Relaxed surfaces of TaC2Ti2Sb2 (R-3m)

Miller indices refer to the conventional cell with roughly a = 3.2 Å, c = 35.5 Å. A slab's termination, or an adsorbate's site, needn't be the most stable one. Unless it was free, the lattice is the bulk crystal's, which may come from another functional.

A (0001) slab (2 C, 2 Sb, 1 Ta and 2 Ti atoms), relaxed in r2SCAN:
7
Lattice="3.1786 0 0 -1.5893 2.7528 0 0 0 24.2972" pbc="T T F"
Sb 0 0 7.449
Ti 0 1.835 9.783
C 1.589 0.918 10.834
Ta 0 0 12.149
C 0 1.835 13.463
Ti 1.589 0.918 14.514
Sb 0 0 16.848

A (0001) slab with H added as an adsorbate (8 C, 1 H, 8 Sb, 4 Ta and 8 Ti atoms), relaxed in r2SCAN with the first 16 atoms held:
29
Lattice="6.3572 0 0 -3.1786 5.5055 0 0 0 24.2972" pbc="T T F"
Sb 0 0 6.199
Sb 3.179 0 6.199
Sb -1.589 2.753 6.199
Sb 1.589 2.753 6.199
Ti 0 1.835 8.533
Ti 3.179 1.835 8.533
Ti -1.589 4.588 8.533
Ti 1.589 4.588 8.533
C 1.589 0.918 9.584
C 4.768 0.918 9.584
C 0 3.67 9.584
C 3.179 3.67 9.584
Ta 0 0 10.899
Ta 3.179 0 10.899
Ta -1.589 2.753 10.899
Ta 1.589 2.753 10.899
C 0 1.839 12.198
C 3.179 1.835 12.215
C -1.586 4.586 12.198
C 1.586 4.586 12.198
Ti 1.586 0.916 13.276
Ti 4.771 0.916 13.276
Ti 0 3.67 13.297
Ti 3.179 3.674 13.276
H 0 3.67 15.093
Sb 0 0 15.56
Sb 3.179 0.137 15.612
Sb 1.708 2.684 15.612
Sb 4.649 2.684 15.612

A (0001) slab with H added as an adsorbate (8 C, 1 H, 8 Sb, 4 Ta and 8 Ti atoms), relaxed in r2SCAN with the first 16 atoms held:
29
Lattice="6.3572 0 0 -3.1786 5.5055 0 0 0 24.2972" pbc="T T F"
Sb 0 0 6.199
Sb 3.179 0 6.199
Sb -1.589 2.753 6.199
Sb 1.589 2.753 6.199
Ti 0 1.835 8.533
Ti 3.179 1.835 8.533
Ti -1.589 4.588 8.533
Ti 1.589 4.588 8.533
C 1.589 0.918 9.584
C 4.768 0.918 9.584
C 0 3.67 9.584
C 3.179 3.67 9.584
Ta 0 0 10.899
Ta 3.179 0 10.899
Ta -1.589 2.753 10.899
Ta 1.589 2.753 10.899
C 0 1.831 12.207
C 3.179 1.835 12.191
C -1.593 4.59 12.207
C 1.593 4.59 12.207
Ti 1.609 0.929 13.288
Ti 4.748 0.929 13.288
Ti 3.179 3.648 13.288
Ti 0 3.67 13.267
Sb 0 0 15.361
Sb -1.567 2.766 15.581
Sb 1.567 2.766 15.581
Sb 0 5.48 15.581
H 0 0 17.045

A (0001) slab with H added as an adsorbate (8 C, 1 H, 8 Sb, 4 Ta and 8 Ti atoms), relaxed in r2SCAN with the first 16 atoms held:
29
Lattice="6.3572 0 0 -3.1786 5.5055 0 0 0 24.2972" pbc="T T F"
Sb 0 0 6.199
Sb 3.179 0 6.199
Sb -1.589 2.753 6.199
Sb 1.589 2.753 6.199
Ti 0 1.835 8.533
Ti 3.179 1.835 8.533
Ti -1.589 4.588 8.533
Ti 1.589 4.588 8.533
C 1.589 0.918 9.584
C 4.768 0.918 9.584
C 0 3.67 9.584
C 3.179 3.67 9.584
Ta 0 0 10.899
Ta 3.179 0 10.899
Ta -1.589 2.753 10.899
Ta 1.589 2.753 10.899
C -0.002 1.834 12.198
C 3.18 1.834 12.198
C -1.589 4.588 12.218
C 1.589 4.59 12.198
Ti 4.768 0.918 13.226
Ti 1.589 0.923 13.29
Ti 0.005 3.668 13.29
Ti 3.174 3.668 13.29
Sb 3.215 0.021 15.569
Sb 6.321 0.021 15.569
Sb 4.768 2.71 15.569
Sb 1.589 2.753 15.635
H -1.589 4.588 16.467

A (0001) slab with H added as an adsorbate (8 C, 1 H, 8 Sb, 4 Ta and 8 Ti atoms), relaxed in r2SCAN with the first 16 atoms held:
29
Lattice="6.3572 0 0 -3.1786 5.5055 0 0 0 24.2972" pbc="T T F"
Sb 0 0 6.199
Sb 3.179 0 6.199
Sb -1.589 2.753 6.199
Sb 1.589 2.753 6.199
Ti 0 1.835 8.533
Ti 3.179 1.835 8.533
Ti -1.589 4.588 8.533
Ti 1.589 4.588 8.533
C 1.589 0.918 9.584
C 4.768 0.918 9.584
C 0 3.67 9.584
C 3.179 3.67 9.584
Ta 0 0 10.899
Ta 3.179 0 10.899
Ta -1.589 2.753 10.899
Ta 1.589 2.753 10.899
C 0 1.835 12.087
C 3.179 1.831 12.222
C -1.586 4.59 12.222
C 1.586 4.59 12.222
Ti 1.549 0.941 13.288
Ti 4.808 0.941 13.288
Ti 0 3.624 13.288
Ti 3.179 3.67 13.29
H 0 1.835 14.127
Sb 3.179 0 15.565
Sb 1.641 2.783 15.68
Sb 4.716 2.783 15.68
Sb 3.179 5.446 15.68
